Relaxed structures: amorphous Hf67Zr21Ta12 oxide

A learned potential made each cell by melting and quenching, and DFT then relaxed it at 0 K.

A cell of the glass, with its volume free (Hf22O68Ta4Zr7), relaxed in r2SCAN+rVV10:
101
Lattice="10.8055 0 0 0 10.8055 0 0 0 10.8055" pbc="T T T"
O 10.155 6.188 0.1
O 2.162 9.544 0.133
Hf 3.161 0.512 0.215
O 5.726 7.867 0.183
O 5.062 10.599 0.563
O 7.113 1.879 0.811
Zr 8.494 7.494 0.823
O 0.887 3.892 1.029
O 3.944 5.982 1.005
O 1.739 7.221 1.317
Hf 0.692 9.028 1.44
O 3.937 3.519 1.479
Hf 8.399 0.46 1.601
Zr 7.765 3.742 1.597
O 7.712 9.209 1.574
O 2.276 1.079 1.847
Zr 0.348 5.687 1.795
O 3.754 8.574 1.785
O 10.331 10.752 1.876
O 7.698 6.06 1.957
Zr 5.657 9.339 2.182
Hf 2.242 2.991 2.277
O 10.017 7.529 2.359
O 8.892 2.181 2.652
Ta 3.502 6.82 2.707
O 9.614 4.702 2.787
O 6.886 0.223 2.958
O 6.528 3.635 3.177
O 1.372 9.684 3.213
O 1.821 5.489 3.26
O 5.253 7.642 3.37
O 0.549 2.579 3.517
Hf 0.216 0.458 3.774
Hf 8.727 6.518 3.78
O 4.701 10.312 3.871
O 4.22 5.626 4.047
O 3.137 3.099 4.063
O 2.616 7.769 4.175
Hf 9.438 3.239 4.338
Hf 5.058 3.83 4.482
Hf 2.882 9.821 4.639
Ta 6.42 0.788 4.715
O 9.809 10.038 4.724
O 7.37 7.41 4.803
O 1.927 0.742 4.853
O 8.52 4.965 5.022
O 10.388 7.001 5.064
O 7.943 1.843 5.219
O 5.15 1.986 5.325
Hf 1.743 6.259 5.293
Zr 1.645 2.854 5.432
O 0.196 4.405 5.419
Hf 5.503 6.856 5.372
O 10.426 1.863 5.647
O 5.823 5.011 5.876
O 6.655 10.276 5.956
O 1.383 9.017 6.117
O 2.633 4.569 6.193
Hf 10.218 8.848 6.257
O 3.408 6.958 6.516
O 3.673 9.845 6.526
Hf 9.703 5.478 6.635
O 2.272 2.081 7.141
O 8.652 3.689 7.124
O 5.964 7.857 7.119
Hf 9.095 1.647 7.168
O 0.898 6.25 7.202
O 9.137 10.417 7.358
O 9.373 7.341 7.472
Hf 5.433 9.832 7.469
Hf 2.914 5.593 7.985
Hf 2.311 9.183 7.998
O 5.135 0.96 8.115
O 0.208 9.007 8.356
Ta 3.478 1.952 8.496
O 10.369 2.167 8.573
O 3.922 3.853 8.608
O 7.124 5.523 8.567
O 7.471 2.188 8.705
O 9.905 4.975 8.674
O 2.749 0.133 8.93
O 4.266 8.792 8.939
Ta 8.106 4.017 9.029
O 6.828 9.849 8.975
Zr 0.077 6.901 9.111
Zr 6.191 7.302 9.071
O 2.132 7.436 9.141
Hf 8.975 9.546 9.187
O 1.524 5.018 9.379
O 4.445 6.14 9.376
O 8.139 7.719 9.661
Hf 0.373 3.47 9.866
Hf 6.4 0.916 9.954
O 2.131 2.264 10.022
O 4.643 2.046 10.264
O 8.517 0.235 10.384
Hf 4.598 4.279 10.604
O 9.139 3.634 10.664
O 6.574 4.249 10.7
Hf 3.608 7.79 10.674
O 10.149 8.742 10.719

A cell of the glass, with its volume free (Hf22O68Ta4Zr7), relaxed in r2SCAN+rVV10:
101
Lattice="10.7331 0 0 0 10.7331 0 0 0 10.7331" pbc="T T T"
O 4.266 2.603 0.05
O 4.284 5.148 0.107
Hf 2.531 6.632 0.079
O 10.252 3.345 0.169
O 9.466 9.198 0.165
O 5.345 0.061 0.344
O 1.081 8.059 0.476
O 1.871 2.38 0.745
Zr 8.325 7.394 0.655
O 1.494 4.97 0.791
Hf 8 0.189 0.911
Hf 3.33 0.776 0.927
Ta 0.172 1.529 0.898
O 9.692 5.75 0.928
Hf 5.284 8.841 0.947
O 1.311 10.685 0.92
O 8.109 2.288 1.121
Hf 3.264 3.888 1.478
O 7.217 9.209 1.528
Hf 0.181 9.089 1.998
O 9.763 0.24 2.102
O 7.327 6.381 2.108
Hf 10.673 4.462 2.235
O 3.429 5.972 2.244
O 3.941 10.074 2.264
O 3.752 2.143 2.434
O 9.391 7.885 2.475
O 10.638 2.445 2.614
O 5.75 4.015 2.615
O 6.902 0.831 2.699
O 5.277 8.06 2.776
Hf 7.359 2.859 2.859
O 1.786 8.123 2.939
Hf 5.47 6.034 2.974
O 8.772 4.417 3.169
O 2.113 3.983 3.276
O 1.811 0.563 3.599
O 0.185 5.854 3.623
Zr 5.723 10.104 3.59
Hf 8.708 6.443 3.706
Zr 2.226 6.116 4.072
O 10.685 9.668 4.102
Hf 10.359 1.044 4.249
Hf 2.763 2.223 4.182
Hf 2.383 9.44 4.325
O 8.542 2.208 4.509
O 6.775 6.32 4.525
O 4.803 1.192 4.597
O 4.317 5.677 4.688
O 4.261 9.39 4.98
O 6.826 9.438 5.035
O 0.914 2.316 5.134
O 9.204 7.492 5.405
O 2.006 7.664 5.403
O 6.167 3.426 5.918
O 9.587 0.352 6.093
O 3.333 2.771 6.123
O 2.023 5.191 6.094
Hf 10.334 9.161 6.062
O 1.515 10.071 6.089
Zr 8.432 3.33 6.248
Hf 5.765 5.667 6.156
Ta 5.085 1.867 6.342
O 10.26 3.964 6.395
O 7.874 5.247 6.446
Hf 5.547 9.185 6.54
Ta 1.3 3.461 6.864
O 4.295 7.396 6.917
O 6.403 0.519 7.038
O 4.03 0.208 7.168
O 6.642 7.355 7.206
Zr 2.141 6.917 7.381
Zr 8.663 6.906 7.353
O 0.03 7.578 7.373
O 8.603 9.045 7.51
O 1.337 1.788 7.765
O 8.469 2.184 7.88
Hf 2.12 10.71 7.951
Hf 8.849 0.196 8.103
O 5.531 5.164 8.196
O 5.084 2.432 8.32
O 0.014 10.208 8.346
O 1.143 4.244 8.543
O 2.081 8.729 8.492
O 5.464 9.234 8.631
O 8.979 4.507 8.847
O 3.313 6.193 8.913
Zr 5.099 7.186 8.915
Hf 5.269 0.435 9.055
O 1.065 6.595 9.339
O 9.253 7.022 9.422
Hf 0.119 8.443 9.414
O 3.27 0.371 9.64
O 7.365 0.611 9.639
Ta 5.132 3.891 9.64
Hf 8.5 2.842 9.847
Hf 10.541 5.138 9.857
O 9.682 1.032 10.169
O 6.802 3.809 10.301
O 6.464 7.439 10.468
O 3.924 8.026 10.546

A cell of the glass, with its volume free (Hf22O68Ta4Zr7), relaxed in r2SCAN+rVV10:
101
Lattice="10.6245 0 0 0 10.6245 0 0 0 10.6245" pbc="T T T"
Hf 8.689 5.996 0.066
O 8.66 8.236 0.085
O 6.328 10.262 0.097
Ta 5.303 3.662 0.235
Zr 0.607 7.847 0.216
O 4.978 7.873 0.364
Hf 8.478 2.765 0.515
O 4.582 5.25 0.756
O 3.31 10.426 0.806
O 0.01 5.938 0.851
Hf 5.014 0.792 1.101
Hf 6.903 8.611 1.103
O 0.733 9.812 1.193
O 2.251 7.072 1.338
O 6.635 2.294 1.383
O 4.129 2.71 1.532
O 7.355 6.571 1.474
O 8.816 4.412 1.676
O 1.73 1.525 1.773
O 1.042 4.052 2.099
Zr 4.25 6.873 2.077
O 9.12 1.833 2.228
O 10.424 7.81 2.341
O 7.909 10.028 2.283
Hf 2.319 10.18 2.59
Hf 9.838 9.636 2.689
Hf 1.048 6.142 2.784
O 5.826 8.209 2.798
Hf 2.611 2.921 2.935
O 5.351 0.556 3.042
Hf 7.655 5.49 3.124
O 3.05 5.366 3.197
Hf 7.318 1.255 3.31
O 5.617 5.369 3.262
O 3.139 8.465 3.277
Zr 9.865 3.301 3.574
O 0.634 10.601 3.686
O 9.886 5.438 3.795
O 2.957 0.941 3.912
O 7.753 3.584 3.903
O 1.021 2.758 4.382
O 7.835 6.954 4.412
O 3.99 3.203 4.474
O 1.101 7.172 4.612
O 9.428 9.036 4.578
O 8.894 1.512 4.73
Ta 4.487 4.984 4.814
Hf 6.308 8.434 4.815
O 7.045 10.358 4.793
O 6.239 2.072 4.929
O 4.895 7.035 5.073
Hf 4.604 0.886 5.233
Hf 3.004 7.971 5.302
Hf 1.26 0.978 5.374
Zr 9.767 7.115 5.355
O 4.58 9.51 5.422
O 3.024 5.806 5.708
O 9.355 3.814 5.761
O 1.907 9.662 5.84
Ta 7.584 2.982 5.93
O 5.969 4.527 6.096
Hf 8.635 10.217 6.076
O 2.93 1.44 6.338
O 7.516 8.489 6.497
O 10.509 0.43 6.79
O 0.594 5.555 6.944
O 7.918 1.4 7.035
O 8.763 6.225 6.996
O 10.152 8.495 6.998
O 5.238 1.323 7.267
O 2.991 3.793 7.356
O 2.656 7.813 7.39
Ta 9.789 4.523 7.564
O 7.79 3.861 7.704
Hf 2.509 5.609 7.689
Zr 1.299 9.411 7.782
O 10.597 2.836 7.878
Hf 3.536 2.129 8.224
Zr 6.228 5.164 8.178
O 4.529 6.356 8.293
Hf 8.603 7.978 8.31
O 8.27 10.04 8.282
O 5.298 9.383 8.461
O 2.464 0.374 8.649
Hf 9.594 1.183 8.588
Hf 6.391 0.441 8.694
O 4.928 3.87 8.986
O 7.308 6.596 9.137
Hf 4.082 8.102 9.185
O 10.14 7.036 9.256
O 0.09 10.289 9.336
O 7.885 1.633 9.601
O 9.585 4.4 9.63
O 1.861 5.363 9.57
O 2.107 8.557 9.65
O 5.01 1.661 9.844
O 2.294 2.624 9.937
O 10.385 2.047 10.421
O 7.07 4.334 10.397
Hf 1.533 0.736 10.487
Zr 0.892 4.027 10.567

A cell of the glass, with its volume free (Hf22O68Ta4Zr7), relaxed in r2SCAN+rVV10:
101
Lattice="10.8291 0 0 0 10.8291 0 0 0 10.8291" pbc="T T T"
O 10.775 0.116 0.169
Zr 0.871 4.432 0.216
Zr 1.838 0.868 0.342
O 4.78 6.984 0.277
O 8.557 2.15 0.43
O 7.114 4.541 0.38
O 9.775 4.845 0.79
O 4.399 9.921 0.919
O 7.213 10.801 0.947
O 5.757 2.142 0.966
O 7.901 7.204 0.963
O 1 2.563 1.155
Zr 0.034 9.053 1.172
O 4.581 4.476 1.646
O 3.197 1.753 1.902
O 1.731 10.194 1.882
Zr 8.218 5.368 2.046
O 1.606 4.862 2.063
O 2.93 7.66 2.053
Hf 7.723 1.583 2.329
Hf 4.779 6.599 2.286
Zr 7.312 9.079 2.315
Ta 4.65 2.756 2.453
O 9.338 9.27 2.471
O 0.23 7.521 2.62
O 5.347 8.464 2.831
Hf 3.394 9.536 2.83
O 8.185 3.465 3.032
O 9.442 0.966 3.066
O 6.517 5.928 3.08
Zr 1.636 2.983 3.201
Hf 1.719 6.393 3.373
O 6.075 2.178 3.583
O 6.983 10.745 3.561
O 9.157 5.65 3.894
O 3.712 6.193 3.96
O 7.813 8.039 3.962
O 1.498 0.951 4.093
O 10.715 2.915 4.125
O 3.625 3.004 4.071
Hf 9.873 8.052 4.244
O 4.065 0.069 4.283
O 1.781 4.618 4.54
O 2.397 8.959 4.536
Ta 10.472 0.864 4.664
Hf 9.145 3.826 4.905
Hf 5.784 0.691 4.999
O 10.319 9.86 4.988
Hf 7.167 6.418 5.069
O 0.748 7.054 5.078
Hf 3.676 4.624 5.365
O 5.691 4.876 5.381
O 9.022 1.782 5.775
Hf 2.46 10.698 5.886
O 9.006 7.207 5.955
O 6.364 2.235 6.301
O 7.966 4.906 6.298
Hf 2.342 7.766 6.256
O 0.791 1.085 6.428
O 6.15 7.367 6.4
O 3.999 9.132 6.528
O 6.749 10.484 6.499
O 10.331 4.129 6.625
O 3.457 6.137 6.652
O 3.708 0.986 6.904
O 4.188 3.669 7.127
Hf 6.196 4.088 7.227
Hf 9.873 6.06 7.275
O 1.516 9.216 7.309
Hf 7.773 1.284 7.442
Zr 5.77 8.932 7.45
O 1.104 6.438 7.578
Hf 0.262 2.512 7.785
O 1.917 3.682 7.781
O 7.727 3.164 8.37
O 9.916 7.863 8.405
O 9.537 1.169 8.493
Hf 3.354 2.199 8.475
Hf 2.98 5.342 8.479
O 5.332 5.159 8.82
O 3.249 7.5 8.845
O 7.131 8.07 8.928
O 8.781 5.704 9.042
O 7.136 0.336 9.134
Hf 1.024 7.846 9.097
O 1.491 1.561 9.151
O 5.37 2.386 9.235
O 4.962 9.557 9.327
O 10.574 3.595 9.494
Ta 8.579 7.554 9.908
O 3.252 3.881 10.025
Hf 8.676 3.861 10.049
O 1.649 5.928 9.956
O 3.608 0.931 10.13
Hf 8.92 0.415 10.289
Hf 5.26 4.018 10.447
Ta 3.841 8.484 10.438
O 1.987 9.11 10.432
Hf 5.545 0.481 10.45
O 8.957 9.291 10.62
O 10.647 7.512 10.742

A cell of the glass, with its volume free (Hf22O68Ta4Zr7), relaxed in r2SCAN+rVV10:
101
Lattice="10.7115 0 0 0 10.7115 0 0 0 10.7115" pbc="T T T"
O 1.767 9.754 -0.001
O 4.099 10.593 0.013
O 2.95 5.06 0.817
O 5.625 5.453 0.784
O 2.192 7.436 0.817
O 4.017 2.286 0.973
O 9.989 7.716 1.114
O 8.056 9.691 1.096
O 1.219 2.195 1.173
O 4.735 7.73 1.224
O 8.171 4.664 1.422
Hf 3.431 9.305 1.378
O 8.314 1.98 1.548
Hf 10.347 1.277 1.711
O 0.566 5.252 1.74
Hf 6.78 0.38 1.926
Hf 9.484 5.979 2.101
Ta 2.186 6.104 2.276
O 5.009 10.345 2.349
O 7.726 7.203 2.361
Zr 5.806 6.498 2.502
O 10.51 10.263 2.731
O 2.476 10.599 2.734
Zr 8.892 8.844 2.813
Hf 3.909 1.446 2.914
O 6.075 2.102 2.903
Hf 7.643 3.345 3.059
O 3.878 5.771 3.2
O 2.774 8.017 3.206
O 9.914 2.497 3.368
O 2.967 3.122 3.437
O 10.642 7.767 3.553
O 7.75 10.423 3.585
O 6.596 4.936 3.683
Hf 1.284 9.335 3.884
O 1.456 5.541 4.112
O 9.163 5.53 4.075
O 5.691 7.237 4.489
O 4.093 0.988 4.809
O 8.366 8.194 4.849
Hf 3.713 7.098 4.924
O 8.156 3.131 5.046
Zr 2.437 3.978 5.05
Ta 9.916 2.252 5.274
Hf 7.296 6.069 5.35
Zr 10.553 6.522 5.316
O 1.749 7.649 5.536
O 0.932 10.198 5.542
O 1.076 2.5 5.608
Hf 7.524 10.001 5.592
O 9.371 0.55 5.704
O 3.697 5.36 5.926
O 6.757 1.183 6.039
O 5.66 9.649 6.224
O 6.338 4.585 6.523
Zr 4.765 0.881 6.603
O 0.866 5.334 6.738
O 8.936 5.845 6.72
O 3.353 3.009 6.764
O 3.865 7.754 6.849
O 6.843 7.343 6.927
O 10.389 7.835 6.941
Zr 7.431 2.848 7.036
O 9.721 3.136 7.024
Hf 10.586 9.895 7.185
O 2.807 0.301 7.335
O 8.475 9.628 7.36
Hf 1.929 7.015 7.542
Zr 1.654 2.07 7.692
Hf 4.554 4.466 7.69
O 5.543 2.46 7.945
Hf 5.421 8.48 7.925
Hf 8.57 7.535 7.997
O 0.284 0.78 8.214
O 1.54 8.909 8.352
Hf 10.168 4.705 8.476
O 4.927 10.504 8.478
O 8.065 1.316 8.597
O 3.173 5.808 8.574
O 8.006 3.921 8.711
O 1.253 3.621 8.952
O 5.692 5.953 8.995
O 0.594 6.456 9.147
Ta 2.976 10.178 9.137
O 7.036 8.524 9.235
O 9.743 8.947 9.295
O 2.827 1.537 9.423
O 3.89 8.299 9.407
O 8.745 6.161 9.487
O 4.146 3.735 9.577
Hf 8.131 10.146 9.724
Hf 5.003 1.795 9.973
Ta 8.398 2.364 10.177
O 9.824 3.57 10.231
Hf 7.133 5.107 10.202
Hf 4.127 6.354 10.341
Hf 0.538 8.093 10.341
O 6.614 3.135 10.531
O 6.655 0.682 10.601
O 9.584 0.776 10.596
Hf 2.409 3.242 10.707

A cell of the glass, with its volume free (Hf22O68Ta4Zr7), relaxed in r2SCAN+rVV10:
101
Lattice="10.771 0 0 0 10.771 0 0 0 10.771" pbc="T T T"
O 3.559 7.928 0.117
O 5.606 10.534 0.497
O 3.135 10.72 0.585
O 8.767 2.479 0.72
O 0.773 2.845 0.697
Zr 2.501 4.152 0.805
O 8.156 10.617 0.826
Hf 4.579 1.508 0.988
O 6.071 5.164 0.992
Ta 4.863 6.713 0.967
Hf 9.972 9.602 1.111
O 0.259 7.894 1.348
O 9.561 5.861 1.482
Hf 6.85 9.216 1.491
Hf 10.097 3.923 1.691
O 0.96 0.238 1.924
O 3.955 3.253 1.992
O 3.65 5.874 2.142
Hf 8.05 1.351 2.293
O 6.133 1.956 2.304
O 1.247 4.518 2.43
O 5.343 7.921 2.381
O 8.513 8.353 2.365
Zr 2.763 10.044 2.538
O 9.425 10.705 2.877
O 4.244 0.457 3
Hf 5.605 3.856 3.021
O 9.817 2.349 3.065
O 7.684 3.806 3.101
Hf 10.109 7.002 3.07
O 6.888 10.344 3.205
O 2.739 8.237 3.341
O 9.961 4.77 3.765
O 10.679 8.867 3.836
O 5.846 5.657 3.888
Hf 0.211 0.75 3.973
Zr 4.119 6.855 4.032
Hf 8.552 9.38 4.284
O 7.77 1.687 4.433
Hf 1.24 4.605 4.447
O 1.907 10.527 4.379
Zr 5.791 0.886 4.622
Ta 8.776 3.416 4.644
O 0.786 6.6 4.55
O 8.741 7.267 4.65
O 5.182 2.854 4.712
O 0.835 2.585 4.808
O 3.196 4.958 4.794
O 5.636 7.98 5.106
Hf 1.523 8.553 5.156
O 9.745 10.7 5.344
Hf 6.847 6.359 5.543
O 3.237 7.521 5.724
O 7.254 10.091 5.701
O 8.197 4.823 5.77
O 4.445 10.707 5.949
O 9.313 2.398 6.341
O 0.232 4.684 6.359
O 5.374 5.706 6.645
Zr 9.833 6.477 6.572
O 0.163 8.153 6.646
Hf 4.603 8.793 6.649
O 6.496 1.511 6.732
Hf 3.911 4.38 6.683
Hf 8.418 0.499 6.824
O 2.362 9.518 6.838
O 0.814 0.715 6.946
Hf 0.518 2.702 6.94
O 2.626 2.665 6.918
O 7.908 7.363 6.93
Hf 2.903 0.656 7.239
O 2.718 5.437 7.775
O 9.222 9.799 7.962
O 5.033 3.441 8.167
O 6.07 9.118 8.243
Zr 0.466 9.635 8.255
O 3.806 8.148 8.41
Ta 6.097 1.837 8.542
O 9.6 6.52 8.534
O 4.643 0.554 8.672
O 7.521 3.638 8.788
O 7.939 1.216 8.863
O 10.665 2.382 8.857
Zr 7.705 7.931 8.862
O 2.122 0.106 9.006
O 6.775 6.211 9.199
Hf 2.638 6.733 9.268
O 0.979 7.914 9.3
Ta 9.02 2.879 9.653
Hf 5.931 4.587 9.766
Hf 4.666 9.414 9.832
O 4.037 5.401 10.248
O 10.744 10.487 10.241
O 9.694 4.516 10.278
O 5.854 2.496 10.444
Hf 10.356 6.62 10.454
O 8.985 8.24 10.481
O 3.063 2.42 10.561
O 1.419 5.627 10.563
Hf 1.475 1.04 10.723
O 6.113 8.111 10.676
